Relaxed structures from a DFT study of these cases:
- tetrakis(dimethylamido)hafnium adsorbed on a full inhibitor layer of diethyl sulfide (bound by Et2S → C2H5S* + C2H5*; 2.5 per nm²) on bare Ru(0001)
- the reaction Hf(NMe2)4 → C8H23HfN4* + H* (by C-H scission; Hf(NMe2)4 = tetrakis(dimethylamido)hafnium) at a full inhibitor layer of diethyl sulfide (bound by Et2S → C2H5S* + C2H5*; 2.5 per nm²) on bare Ru(0001)
- the reaction Hf(NMe2)4 → Hf(NMe2)3* + NMe2* (Hf(NMe2)4 = tetrakis(dimethylamido)hafnium) at a full inhibitor layer of diethyl sulfide (bound by Et2S → C2H5S* + C2H5*; 2.5 per nm²) on bare Ru(0001)
- the reaction [C2H5S]* + Hf(NMe2)4 → NMe2* + [C2H5S]Hf(NMe2)3 (Hf(NMe2)4 = tetrakis(dimethylamido)hafnium) at a full inhibitor layer of diethyl sulfide (bound by Et2S → C2H5S* + C2H5*; 2.5 per nm²) on bare Ru(0001)
- tetrakis(dimethylamido)hafnium adsorbed on a full inhibitor layer of diethyl sulfide (bound by Et2S → C2H5S* + C2H5*; 2.5 per nm²), less one molecule per cell, on bare Ru(0001)
- the reaction Hf(NMe2)4 → Hf(NMe2)3* + NMe2* (Hf(NMe2)4 = tetrakis(dimethylamido)hafnium) at a full inhibitor layer of diethyl sulfide (bound by Et2S → C2H5S* + C2H5*; 2.5 per nm²), less one molecule per cell, on bare Ru(0001)
- the reaction Hf(NMe2)4 → C8H23HfN4* + H* (by C-H scission; Hf(NMe2)4 = tetrakis(dimethylamido)hafnium) at a full inhibitor layer of diethyl sulfide (bound by Et2S → C2H5S* + C2H5*; 2.5 per nm²), less one molecule per cell, on bare Ru(0001)
- the reaction [C2H5S]* + Hf(NMe2)4 → NMe2* + [C2H5S]Hf(NMe2)3 (Hf(NMe2)4 = tetrakis(dimethylamido)hafnium) at a full inhibitor layer of diethyl sulfide (bound by Et2S → C2H5S* + C2H5*; 2.5 per nm²), less one molecule per cell, on bare Ru(0001)

They can include metastable forms and reference structures, such as a clean host or a free molecule. Learned potentials proposed many of the starting structures, and made any amorphous part.

A slab (C20H54HfN4Ru100S3), relaxed in r2SCAN+rVV10 with the first 50 atoms held:
182
Lattice="13.485 0 0 -6.7425 11.6784 0 0 0 27.5" pbc="T T F"
Ru 0 1.557 6
Ru 2.697 1.557 6
Ru 5.394 1.557 6
Ru 8.091 1.557 6
Ru 10.788 1.557 6
Ru -1.349 3.893 6
Ru 1.348 3.893 6
Ru 4.045 3.893 6
Ru 6.742 3.893 6
Ru 9.439 3.893 6
Ru -2.697 6.229 6
Ru 0 6.229 6
Ru 2.697 6.229 6
Ru 5.394 6.229 6
Ru 8.091 6.229 6
Ru -4.046 8.564 6
Ru -1.349 8.564 6
Ru 1.348 8.564 6
Ru 4.045 8.564 6
Ru 6.742 8.564 6
Ru -5.394 10.9 6
Ru -2.697 10.9 6
Ru 0 10.9 6
Ru 2.697 10.9 6
Ru 5.394 10.9 6
Ru 1.348 0.779 8.126
Ru 4.045 0.779 8.126
Ru 6.742 0.779 8.126
Ru 9.439 0.779 8.126
Ru 12.136 0.779 8.126
Ru 0 3.114 8.126
Ru 2.697 3.114 8.126
Ru 5.394 3.114 8.126
Ru 8.091 3.114 8.126
Ru 10.788 3.114 8.126
Ru -1.349 5.45 8.126
Ru 1.348 5.45 8.126
Ru 4.045 5.45 8.126
Ru 6.742 5.45 8.126
Ru 9.439 5.45 8.126
Ru -2.697 7.786 8.126
Ru 0 7.786 8.126
Ru 2.697 7.786 8.126
Ru 5.394 7.786 8.126
Ru 8.091 7.786 8.126
Ru -4.046 10.121 8.126
Ru -1.349 10.121 8.126
Ru 1.348 10.121 8.126
Ru 4.045 10.121 8.126
Ru 6.742 10.121 8.126
Ru 0.007 1.551 10.233
Ru 5.396 1.578 10.236
Ru 8.101 1.567 10.24
Ru -1.357 3.907 10.25
Ru -2.695 6.228 10.242
Ru 5.395 6.223 10.245
Ru -4.038 8.566 10.233
Ru -1.354 8.557 10.244
Ru 4.044 8.559 10.233
Ru -5.379 10.902 10.244
Ru -2.688 10.893 10.244
Ru 0 10.896 10.244
Ru 2.694 10.915 10.24
Ru 2.7 1.561 10.262
Ru 10.786 1.557 10.25
Ru 1.353 3.902 10.257
Ru 4.057 3.885 10.253
Ru 6.739 3.887 10.254
Ru 9.441 3.895 10.254
Ru -0.011 6.226 10.258
Ru 2.693 6.222 10.283
Ru 8.088 6.23 10.254
Ru 1.347 8.566 10.262
Ru 6.744 8.551 10.262
Ru 5.386 10.902 10.254
Ru 1.372 0.761 12.332
Ru 4.048 0.776 12.289
Ru 6.743 0.784 12.279
Ru 12.117 0.757 12.315
Ru 0.001 3.092 12.28
Ru 2.715 3.127 12.286
Ru 8.109 3.138 12.287
Ru 10.751 3.136 12.287
Ru 1.321 5.449 12.348
Ru 4.042 5.416 12.304
Ru 9.43 5.398 12.306
Ru 6.781 5.458 12.282
Ru -0.005 7.841 12.312
Ru 2.67 7.773 12.322
Ru 5.424 7.76 12.336
Ru 8.053 7.761 12.346
Ru 1.34 10.13 12.278
Ru 4.042 10.136 12.308
Ru 6.748 10.12 12.263
Ru -4.045 10.153 12.317
Ru -1.293 10.213 12.341
Ru 9.448 0.787 12.354
Ru 5.394 3.163 12.363
Ru -1.274 5.406 12.43
Ru -2.691 7.814 12.37
H -2.614 6.213 13.321
S 0.031 1.568 14.025
S 4.043 8.574 13.989
S -4.11 8.652 14.02
C -1.219 11.589 14.048
H 6.315 0.746 14.143
H 4.566 0.502 14.227
H 0.928 5.228 14.234
H -0.532 8.041 14.203
C -0.238 5.278 14.339
C 9.493 0.668 14.503
C 5.293 3.411 14.499
H 4.024 5.216 14.516
H -0.488 4.283 14.719
H 10.426 0.168 14.784
H 4.556 2.68 14.846
H 9.299 5.344 14.844
H 1.102 7.482 14.81
H 1.932 11.677 14.801
H 8.469 2.546 14.91
H 6.264 3.105 14.906
H 5.739 5.519 14.873
H 10.222 2.661 15.002
C 4.931 4.793 15.014
C 0.034 7.532 15.062
C 9.37 2.001 15.22
H 2.609 1.651 15.298
H 2.067 3.329 15.301
N -0.523 6.25 15.34
H 0.032 10.388 15.329
C -0.988 10.778 15.326
H -1.666 9.927 15.385
H 6.37 8.784 15.712
H 5.6 10.374 15.695
H -5.452 10.634 15.683
C 0.529 1.891 15.781
C 1.965 2.366 15.813
C 8.824 5.424 15.828
H 8.087 6.24 15.77
C 4.225 8.722 15.818
H -3.75 11.056 15.773
H -0.112 8.23 15.886
C -4.142 8.937 15.854
H 8.267 4.494 16
H 4.668 4.789 16.084
C 5.553 9.374 16.136
H -0.172 2.634 16.17
H 4.146 7.707 16.212
H -3.148 8.665 16.216
H 3.371 9.315 16.155
C -4.507 10.372 16.159
H -1.122 11.393 16.225
H 0.387 0.948 16.313
H 9.318 1.882 16.315
H 8.625 8.223 16.258
H 2.318 2.483 16.841
N 9.812 5.643 16.854
Hf -1.684 5.92 17.031
H 5.697 9.458 17.217
H -4.598 10.52 17.24
H 10.703 3.172 18.009
N -0.977 4.244 17.972
H 0.73 7.256 17.987
H 1.008 4.942 18.077
H 12.149 2.171 18.188
C 9.232 5.599 18.186
N -1.346 7.567 18.185
H 0.262 8.944 18.207
H 8.49 6.398 18.338
H 0.821 3.213 18.365
H 8.733 4.638 18.378
C -1.786 3.141 18.452
C 0.356 4.194 18.537
C 0.025 7.911 18.509
H -2.118 9.5 18.539
H -3.307 8.192 18.605
C -2.276 8.455 18.847
H 10.003 5.722 18.962
H 11.592 3.156 19.549
H 0.355 4.363 19.625
H 0.227 7.828 19.587
H -2.165 8.42 19.942

A slab (C20H54HfN4Ru100S3), relaxed in r2SCAN+rVV10 with the first 50 atoms held:
182
Lattice="13.485 0 0 -6.7425 11.6784 0 0 0 27.5" pbc="T T F"
Ru 0 1.557 6
Ru 2.697 1.557 6
Ru 5.394 1.557 6
Ru 8.091 1.557 6
Ru 10.788 1.557 6
Ru -1.349 3.893 6
Ru 1.348 3.893 6
Ru 4.045 3.893 6
Ru 6.742 3.893 6
Ru 9.439 3.893 6
Ru -2.697 6.229 6
Ru 0 6.229 6
Ru 2.697 6.229 6
Ru 5.394 6.229 6
Ru 8.091 6.229 6
Ru -4.046 8.564 6
Ru -1.349 8.564 6
Ru 1.348 8.564 6
Ru 4.045 8.564 6
Ru 6.742 8.564 6
Ru -5.394 10.9 6
Ru -2.697 10.9 6
Ru 0 10.9 6
Ru 2.697 10.9 6
Ru 5.394 10.9 6
Ru 1.348 0.779 8.126
Ru 4.045 0.779 8.126
Ru 6.742 0.779 8.126
Ru 9.439 0.779 8.126
Ru 12.136 0.779 8.126
Ru 0 3.114 8.126
Ru 2.697 3.114 8.126
Ru 5.394 3.114 8.126
Ru 8.091 3.114 8.126
Ru 10.788 3.114 8.126
Ru -1.349 5.45 8.126
Ru 1.348 5.45 8.126
Ru 4.045 5.45 8.126
Ru 6.742 5.45 8.126
Ru 9.439 5.45 8.126
Ru -2.697 7.786 8.126
Ru 0 7.786 8.126
Ru 2.697 7.786 8.126
Ru 5.394 7.786 8.126
Ru 8.091 7.786 8.126
Ru -4.046 10.121 8.126
Ru -1.349 10.121 8.126
Ru 1.348 10.121 8.126
Ru 4.045 10.121 8.126
Ru 6.742 10.121 8.126
Ru -0.001 1.55 10.229
Ru 5.401 1.57 10.243
Ru 8.091 1.559 10.242
Ru -1.353 3.904 10.237
Ru 4.054 3.908 10.234
Ru -2.7 6.224 10.247
Ru 5.391 6.227 10.248
Ru 8.084 6.222 10.235
Ru -4.039 8.565 10.231
Ru -1.357 8.56 10.247
Ru 4.045 8.562 10.233
Ru -5.381 10.901 10.245
Ru -2.688 10.896 10.237
Ru 5.382 10.901 10.249
Ru 2.697 1.559 10.256
Ru 10.794 1.562 10.253
Ru 1.351 3.897 10.259
Ru 6.744 3.889 10.268
Ru 9.451 3.895 10.261
Ru -0.017 6.226 10.256
Ru 2.694 6.226 10.261
Ru 1.35 8.57 10.254
Ru 6.739 8.551 10.267
Ru 0.001 10.899 10.251
Ru 2.694 10.897 10.25
Ru 12.131 0.742 12.328
Ru 1.38 0.757 12.315
Ru 4.048 0.752 12.285
Ru 6.731 0.761 12.301
Ru 9.447 0.783 12.307
Ru -0.01 3.088 12.285
Ru 2.726 3.137 12.3
Ru 8.111 3.137 12.313
Ru 10.706 3.089 12.335
Ru 5.396 3.152 12.316
Ru 4.055 5.386 12.34
Ru 9.415 5.427 12.31
Ru 1.305 5.462 12.33
Ru 6.783 5.473 12.287
Ru 5.417 7.748 12.35
Ru 0.001 7.838 12.303
Ru 2.686 7.776 12.324
Ru 8.062 7.757 12.337
Ru -4.053 10.142 12.314
Ru 1.343 10.128 12.285
Ru 4.041 10.135 12.324
Ru 6.742 10.117 12.265
Ru -1.302 10.205 12.335
Ru -1.276 5.412 12.419
Ru -2.692 7.808 12.363
H -2.63 6.166 13.327
S 0.046 1.517 14.005
C 4.068 4.034 14.04
S 4.011 8.607 14.03
S -4.156 8.66 14.033
C -1.305 11.587 14.043
C 9.567 2.361 14.063
H 4.489 0.541 14.191
H 6.26 0.708 14.175
H 9.326 1.241 14.188
H 8.542 2.829 14.246
H 3.167 3.33 14.185
H 4.956 3.306 14.19
H 0.94 5.208 14.21
H -0.512 8.095 14.164
C -0.226 5.294 14.322
H -0.484 4.313 14.736
H 1.149 7.497 14.687
H 9.246 5.586 14.962
C 0.094 7.569 14.989
H 11.268 2.026 15.341
C 10.395 2.676 15.315
H 10.743 3.71 15.315
C 4.085 4.886 15.315
H 4.983 5.506 15.337
H 3.222 5.553 15.328
N -0.47 6.301 15.305
H -1.844 9.892 15.32
H 7.155 10.178 15.253
C -1.183 10.761 15.329
H -0.158 10.397 15.423
H 2.175 0.346 15.588
H 6.798 8.482 15.569
H 2.859 9.827 15.707
C 0.336 1.442 15.838
H 0.004 8.275 15.816
C -4.607 9.001 15.799
C 3.771 9.228 15.765
H 2.402 2.071 15.86
C 7.405 9.328 15.899
H 4.615 9.899 15.941
C 8.86 5.508 15.983
C 1.799 1.207 16.146
H 8.404 4.514 16.093
H 8.049 6.246 16.078
H -3.97 9.829 16.116
H -0.299 0.629 16.196
H -0.039 2.387 16.239
H 9.818 2.514 16.234
H 4.062 4.268 16.223
H -1.414 11.364 16.218
H -4.329 8.105 16.357
H 2.839 7.459 16.575
H 4.59 7.515 16.798
C 3.682 8.119 16.788
H 7.14 9.582 16.931
N 9.908 5.725 16.951
Hf -1.569 6.002 17.026
H 1.939 1.029 17.217
H 1.258 5.105 17.398
H 3.538 8.54 17.787
H 1.208 3.402 17.853
N -0.657 4.401 17.918
C 0.785 4.391 18.082
H 0.846 7.31 18.105
N -1.226 7.687 18.12
H 0.416 9.024 18.12
C 9.417 5.621 18.315
H -2.003 9.646 18.268
H -0.908 2.358 18.397
H -3.199 8.349 18.389
H 11.119 3.347 18.524
H 8.969 4.636 18.517
H 8.657 6.385 18.538
C 0.127 8.032 18.504
C -1.287 3.35 18.687
C -2.18 8.632 18.657
H -3.254 5.762 19.044
H 1.093 4.644 19.108
H 0.252 8.053 19.596
H -1.104 3.46 19.768
H -2.121 8.691 19.754

A slab (C12H30Ru100S3), relaxed in r2SCAN+rVV10 with the first 50 atoms held:
145
Lattice="13.485 0 0 -6.7425 11.6784 0 0 0 25" pbc="T T F"
Ru 0 1.557 6
Ru 2.697 1.557 6
Ru 5.394 1.557 6
Ru 8.091 1.557 6
Ru 10.788 1.557 6
Ru -1.349 3.893 6
Ru 1.348 3.893 6
Ru 4.045 3.893 6
Ru 6.742 3.893 6
Ru 9.439 3.893 6
Ru -2.697 6.229 6
Ru 0 6.229 6
Ru 2.697 6.229 6
Ru 5.394 6.229 6
Ru 8.091 6.229 6
Ru -4.046 8.564 6
Ru -1.349 8.564 6
Ru 1.348 8.564 6
Ru 4.045 8.564 6
Ru 6.742 8.564 6
Ru -5.394 10.9 6
Ru -2.697 10.9 6
Ru 0 10.9 6
Ru 2.697 10.9 6
Ru 5.394 10.9 6
Ru 1.348 0.779 8.126
Ru 4.045 0.779 8.126
Ru 6.742 0.779 8.126
Ru 9.439 0.779 8.126
Ru 12.136 0.779 8.126
Ru 0 3.114 8.126
Ru 2.697 3.114 8.126
Ru 5.394 3.114 8.126
Ru 8.091 3.114 8.126
Ru 10.788 3.114 8.126
Ru -1.349 5.45 8.126
Ru 1.348 5.45 8.126
Ru 4.045 5.45 8.126
Ru 6.742 5.45 8.126
Ru 9.439 5.45 8.126
Ru -2.697 7.786 8.126
Ru 0 7.786 8.126
Ru 2.697 7.786 8.126
Ru 5.394 7.786 8.126
Ru 8.091 7.786 8.126
Ru -4.046 10.121 8.126
Ru -1.349 10.121 8.126
Ru 1.348 10.121 8.126
Ru 4.045 10.121 8.126
Ru 6.742 10.121 8.126
Ru -0.004 1.56 10.231
Ru 5.401 1.567 10.248
Ru 8.09 1.559 10.246
Ru -1.344 3.896 10.239
Ru 4.049 3.907 10.234
Ru -0.004 6.23 10.247
Ru 2.696 6.232 10.249
Ru 5.389 6.23 10.245
Ru 8.086 6.223 10.235
Ru -4.041 8.565 10.232
Ru -1.349 8.556 10.241
Ru 4.043 8.567 10.23
Ru -2.696 10.889 10.246
Ru 2.695 1.557 10.261
Ru 10.794 1.566 10.253
Ru 1.344 3.895 10.269
Ru 6.738 3.889 10.266
Ru 9.446 3.89 10.263
Ru -2.696 6.226 10.26
Ru 1.342 8.562 10.263
Ru 6.738 8.552 10.266
Ru -5.383 10.904 10.256
Ru -0.003 10.898 10.258
Ru 2.694 10.901 10.258
Ru 5.381 10.907 10.252
Ru 4.049 0.742 12.295
Ru 1.372 0.768 12.323
Ru 6.734 0.75 12.309
Ru 9.454 0.777 12.31
Ru 12.123 0.754 12.336
Ru 2.715 3.146 12.309
Ru 8.106 3.133 12.317
Ru 10.703 3.124 12.339
Ru -0.011 3.16 12.348
Ru 5.39 3.151 12.316
Ru -1.342 5.447 12.303
Ru 4.044 5.385 12.339
Ru 9.436 5.446 12.291
Ru 1.301 5.481 12.298
Ru 6.774 5.476 12.285
Ru 5.416 7.749 12.347
Ru 8.062 7.749 12.336
Ru -2.653 7.764 12.346
Ru -0.002 7.776 12.304
Ru -4.059 10.146 12.338
Ru 1.334 10.107 12.291
Ru 4.04 10.147 12.33
Ru 6.737 10.12 12.269
Ru -1.301 10.188 12.334
Ru 2.651 7.757 12.354
S 0.024 1.538 14.006
C 4.058 4.027 14.033
S -4.088 8.564 14
S 4.011 8.602 14.016
C 9.536 2.491 14.073
C -1.266 11.529 14.067
H 6.304 0.636 14.21
H 8.447 2.825 14.217
H 3.163 3.315 14.186
H 4.955 3.307 14.184
H 4.538 0.47 14.252
H 9.458 1.37 14.261
H 11.313 2.784 15.292
C 10.262 3.072 15.295
H 10.221 4.162 15.271
C 4.065 4.884 15.303
H 3.184 5.526 15.32
H 4.948 5.526 15.314
H -1.841 9.794 15.257
H -0.124 10.15 15.284
C -1.116 10.607 15.286
H 7.279 9.941 15.444
H 6.837 8.236 15.482
H 2.109 0.181 15.562
H 2.981 9.904 15.699
C 0.307 1.336 15.831
H 2.391 1.898 15.845
C -4.548 8.607 15.793
C 3.823 9.213 15.758
C 7.48 8.988 15.944
H 4.734 9.784 15.948
H 13.135 0.515 16.127
C 1.763 1.05 16.128
H 9.808 2.723 16.232
H 4.069 4.268 16.211
H -4.333 7.607 16.173
H -1.246 11.161 16.225
H -0.044 2.258 16.295
H -3.873 9.325 16.264
H 2.7 7.537 16.519
H 4.445 7.414 16.784
C 3.601 8.104 16.76
H 7.221 9.086 17.003
H 1.899 0.86 17.196
H 3.479 8.529 17.759

A slab (C20H54HfN4Ru100S3), relaxed in r2SCAN+rVV10 with the first 50 atoms held:
182
Lattice="13.485 0 0 -6.7425 11.6784 0 0 0 27.5" pbc="T T F"
Ru 0 1.557 6
Ru 2.697 1.557 6
Ru 5.394 1.557 6
Ru 8.091 1.557 6
Ru 10.788 1.557 6
Ru -1.349 3.893 6
Ru 1.348 3.893 6
Ru 4.045 3.893 6
Ru 6.742 3.893 6
Ru 9.439 3.893 6
Ru -2.697 6.229 6
Ru 0 6.229 6
Ru 2.697 6.229 6
Ru 5.394 6.229 6
Ru 8.091 6.229 6
Ru -4.046 8.564 6
Ru -1.349 8.564 6
Ru 1.348 8.564 6
Ru 4.045 8.564 6
Ru 6.742 8.564 6
Ru -5.394 10.9 6
Ru -2.697 10.9 6
Ru 0 10.9 6
Ru 2.697 10.9 6
Ru 5.394 10.9 6
Ru 1.348 0.779 8.126
Ru 4.045 0.779 8.126
Ru 6.742 0.779 8.126
Ru 9.439 0.779 8.126
Ru 12.136 0.779 8.126
Ru 0 3.114 8.126
Ru 2.697 3.114 8.126
Ru 5.394 3.114 8.126
Ru 8.091 3.114 8.126
Ru 10.788 3.114 8.126
Ru -1.349 5.45 8.126
Ru 1.348 5.45 8.126
Ru 4.045 5.45 8.126
Ru 6.742 5.45 8.126
Ru 9.439 5.45 8.126
Ru -2.697 7.786 8.126
Ru 0 7.786 8.126
Ru 2.697 7.786 8.126
Ru 5.394 7.786 8.126
Ru 8.091 7.786 8.126
Ru -4.046 10.121 8.126
Ru -1.349 10.121 8.126
Ru 1.348 10.121 8.126
Ru 4.045 10.121 8.126
Ru 6.742 10.121 8.126
Ru 10.78 1.549 10.236
Ru 0.002 1.556 10.227
Ru 2.694 1.562 10.235
Ru 5.385 1.569 10.241
Ru -1.329 3.907 10.247
Ru 1.352 3.896 10.238
Ru 0 6.239 10.214
Ru 6.734 8.54 10.246
Ru -4.044 8.562 10.236
Ru -1.339 8.563 10.238
Ru 4.042 8.555 10.243
Ru -2.693 10.887 10.25
Ru 2.688 10.922 10.237
Ru 5.383 10.909 10.238
Ru 8.105 1.572 10.262
Ru 4.025 3.907 10.255
Ru 6.75 3.894 10.257
Ru 9.423 3.902 10.255
Ru -2.696 6.232 10.268
Ru 2.708 6.231 10.273
Ru 5.392 6.212 10.261
Ru 8.096 6.208 10.268
Ru 1.341 8.563 10.276
Ru -5.384 10.899 10.253
Ru -0.008 10.887 10.253
Ru 10.77 3.091 12.243
Ru 6.737 10.107 12.246
Ru 12.103 0.75 12.308
Ru 1.365 0.776 12.311
Ru 4.023 0.771 12.282
Ru 6.719 0.793 12.252
Ru 0.027 3.133 12.339
Ru 2.685 3.139 12.285
Ru 5.377 3.144 12.272
Ru -1.366 5.433 12.341
Ru 1.295 5.459 12.316
Ru 6.765 5.467 12.293
Ru -2.69 7.827 12.323
Ru 0 7.781 12.304
Ru 2.652 7.771 12.315
Ru 5.383 7.794 12.336
Ru 8.071 7.756 12.315
Ru -4.062 10.145 12.328
Ru 1.381 10.111 12.316
Ru 4.061 10.099 12.291
Ru 9.41 0.715 12.362
Ru 8.078 3.132 12.381
Ru 4.048 5.429 12.444
Ru 9.537 5.43 12.392
Ru -1.323 10.207 12.352
S 0 1.481 13.996
S -4.143 8.541 14.049
N -2.426 5.17 14.136
C -1.442 11.589 14.052
H 4.32 0.516 14.156
H 6.067 0.722 14.2
H 10.839 2.984 14.203
H 5.644 3.567 14.199
S 4.548 8.93 14.233
H 1.739 10.527 14.26
C 2.052 11.623 14.277
C 8.022 3.076 14.537
H 7.895 0.467 14.604
H 3.979 2.971 14.595
N 4.208 5.07 14.721
H 0.343 8.18 14.689
H 7.173 2.451 14.835
H 8.903 2.516 14.841
C 4.735 3.724 14.849
C 11.155 3.876 14.799
H -2.123 7.155 14.809
H 7.141 5.022 14.915
Hf 2.111 5.371 14.853
H 6.826 9.328 14.863
H 5.846 10.771 15.05
H -1.304 3.678 15.126
H 8.862 4.99 15.092
H 5.873 6.365 15.067
H 4.043 11.356 15.129
C -2.021 6.131 15.161
C 7.964 4.4 15.27
C 5.883 9.705 15.26
H -2.045 9.891 15.264
C -1.392 10.759 15.334
C 9.814 0.069 15.408
H -0.965 5.978 15.411
H -0.375 10.407 15.5
H 2.381 0.782 15.633
C 4.954 6.025 15.551
H -5.401 11.053 15.563
H 9.948 1.121 15.674
H 10.488 3.839 15.672
H 4.351 6.916 15.711
H 9.047 6.908 15.741
C 0.8 8.193 15.687
C 0.288 1.252 15.81
C -4.556 7.989 15.787
H 1.339 9.148 15.788
H 5.121 3.527 15.858
N 1.687 7.079 15.882
H 7.869 8.196 15.908
C 1.474 0.341 16.05
H -2.604 5.985 16.083
H 12.84 0.864 16.227
H 0.465 2.264 16.172
H -1.692 11.347 16.212
H 2.73 11.226 16.314
H 7.836 4.277 16.358
H -0.013 8.194 16.433
N 1.66 4.158 16.503
H 5.198 5.572 16.521
H 3.228 2.735 16.565
C 5.712 9.423 16.739
H -2.674 8.379 16.791
C -3.733 8.621 16.885
H -3.834 9.706 16.889
H -0.004 5.367 17.006
H 5.734 8.352 16.955
H 1.621 0.185 17.123
H 4.76 9.819 17.099
C 2.533 3.249 17.224
C 2.321 7.207 17.185
H 3 8.073 17.206
H 6.516 9.897 17.311
C 0.593 4.551 17.412
H 2.901 6.317 17.442
H -0.089 3.712 17.627
H 1.958 2.477 17.753
H -4.078 8.244 17.853
H 3.118 3.779 17.996
H 1.573 7.356 17.976
H 0.998 4.882 18.38

A slab (C20H54HfN4Ru100S3), relaxed in r2SCAN+rVV10 with the first 50 atoms held:
182
Lattice="13.485 0 0 -6.7425 11.6784 0 0 0 27.5" pbc="T T F"
Ru 0 1.557 6
Ru 2.697 1.557 6
Ru 5.394 1.557 6
Ru 8.091 1.557 6
Ru 10.788 1.557 6
Ru -1.349 3.893 6
Ru 1.348 3.893 6
Ru 4.045 3.893 6
Ru 6.742 3.893 6
Ru 9.439 3.893 6
Ru -2.697 6.229 6
Ru 0 6.229 6
Ru 2.697 6.229 6
Ru 5.394 6.229 6
Ru 8.091 6.229 6
Ru -4.046 8.564 6
Ru -1.349 8.564 6
Ru 1.348 8.564 6
Ru 4.045 8.564 6
Ru 6.742 8.564 6
Ru -5.394 10.9 6
Ru -2.697 10.9 6
Ru 0 10.9 6
Ru 2.697 10.9 6
Ru 5.394 10.9 6
Ru 1.348 0.779 8.126
Ru 4.045 0.779 8.126
Ru 6.742 0.779 8.126
Ru 9.439 0.779 8.126
Ru 12.136 0.779 8.126
Ru 0 3.114 8.126
Ru 2.697 3.114 8.126
Ru 5.394 3.114 8.126
Ru 8.091 3.114 8.126
Ru 10.788 3.114 8.126
Ru -1.349 5.45 8.126
Ru 1.348 5.45 8.126
Ru 4.045 5.45 8.126
Ru 6.742 5.45 8.126
Ru 9.439 5.45 8.126
Ru -2.697 7.786 8.126
Ru 0 7.786 8.126
Ru 2.697 7.786 8.126
Ru 5.394 7.786 8.126
Ru 8.091 7.786 8.126
Ru -4.046 10.121 8.126
Ru -1.349 10.121 8.126
Ru 1.348 10.121 8.126
Ru 4.045 10.121 8.126
Ru 6.742 10.121 8.126
Ru 10.78 1.548 10.231
Ru 0.003 1.552 10.23
Ru 2.694 1.555 10.235
Ru 8.097 1.562 10.239
Ru -1.327 3.904 10.249
Ru 1.351 3.893 10.238
Ru 0.001 6.235 10.212
Ru -4.05 8.56 10.234
Ru 4.043 8.555 10.239
Ru -2.704 10.897 10.245
Ru 2.688 10.921 10.237
Ru 5.384 10.907 10.236
Ru 5.398 1.553 10.256
Ru 4.023 3.905 10.256
Ru 6.752 3.887 10.257
Ru 9.423 3.897 10.252
Ru -2.695 6.23 10.27
Ru 2.706 6.227 10.273
Ru 5.391 6.211 10.26
Ru 8.096 6.207 10.27
Ru 6.735 8.537 10.251
Ru -1.346 8.556 10.264
Ru 1.343 8.563 10.273
Ru -5.381 10.898 10.253
Ru 0.007 10.909 10.256
Ru 10.766 3.082 12.239
Ru 6.737 10.108 12.247
Ru 9.399 0.721 12.349
Ru 12.098 0.745 12.303
Ru 1.366 0.767 12.316
Ru 4.052 0.788 12.297
Ru 6.644 0.779 12.331
Ru 0.027 3.124 12.342
Ru 2.683 3.135 12.282
Ru 5.377 3.145 12.268
Ru -1.365 5.423 12.344
Ru 1.299 5.446 12.32
Ru 6.761 5.466 12.293
Ru -2.702 7.804 12.324
Ru 0.006 7.756 12.301
Ru 2.652 7.77 12.315
Ru 5.372 7.788 12.333
Ru 8.063 7.755 12.326
Ru -1.314 10.104 12.289
Ru 1.372 10.117 12.307
Ru 4.056 10.098 12.286
Ru -4.056 10.151 12.324
Ru 8.071 3.129 12.379
Ru 4.043 5.427 12.441
Ru 9.533 5.411 12.385
S -0.01 1.455 13.999
S -4.141 8.576 14.036
N -2.431 5.153 14.131
C 5.409 0.507 14.168
H 4.287 0.771 14.195
H 10.851 2.967 14.205
H 5.629 3.62 14.23
S 4.423 8.867 14.209
C 8.799 0 14.27
H 1.726 10.59 14.261
H -1.478 9.96 14.408
C 8.029 3.163 14.535
H 7.909 0.547 14.586
H 3.973 3.009 14.601
N 4.181 5.105 14.745
H 0.312 8.137 14.655
H 5.808 1.334 14.764
C 11.153 3.864 14.801
H 7.151 5.128 14.831
H -2.139 7.141 14.781
H 7.186 2.546 14.852
H 8.911 2.614 14.857
C 4.719 3.764 14.874
Hf 2.076 5.33 14.866
H 6.666 8.997 14.974
H 5.892 10.58 14.999
C -1.21 10.89 14.96
H -1.307 3.673 15.137
H 8.866 5.091 15.076
H 5.829 6.416 15.121
H 4.045 11.354 15.109
C 7.959 4.507 15.231
C -2.054 6.124 15.155
C 5.777 9.537 15.294
H -0.194 10.749 15.325
C 9.835 0.115 15.386
H -1.007 5.969 15.446
H -5.485 10.953 15.539
H 10.016 1.168 15.619
C 4.911 6.056 15.593
C 0.784 8.184 15.645
H 2.31 0.666 15.677
H 10.479 3.83 15.669
H 1.376 9.11 15.682
C 0.216 1.152 15.811
H 4.292 6.931 15.772
C -4.424 8.206 15.844
H -1.889 10.887 15.818
H 5.086 3.562 15.89
N 1.607 7.03 15.891
H 9.031 7.118 15.88
C 1.387 0.225 16.057
H -2.673 6 16.058
H 8.064 8.578 16.071
H 12.752 0.753 16.177
H 0.382 2.146 16.223
H 7.785 4.412 16.315
H 2.737 11.315 16.31
H -0.017 8.27 16.399
H 3.173 2.638 16.497
N 1.625 4.084 16.49
H -2.381 8.533 16.506
H 5.158 5.589 16.556
C -3.4 8.803 16.782
C 5.506 9.398 16.777
H -3.473 9.89 16.797
H -0.037 5.279 17.028
H 1.502 0.037 17.129
H 5.465 8.352 17.086
H 4.562 9.872 17.052
C 2.501 3.153 17.179
C 2.207 7.157 17.209
H 2.886 8.022 17.25
H 6.303 9.883 17.349
C 0.565 4.459 17.416
H 2.78 6.266 17.48
H -0.111 3.614 17.625
H 1.927 2.381 17.71
H -3.583 8.439 17.797
H 3.112 3.663 17.944
H 1.438 7.307 17.981
H 0.978 4.776 18.386
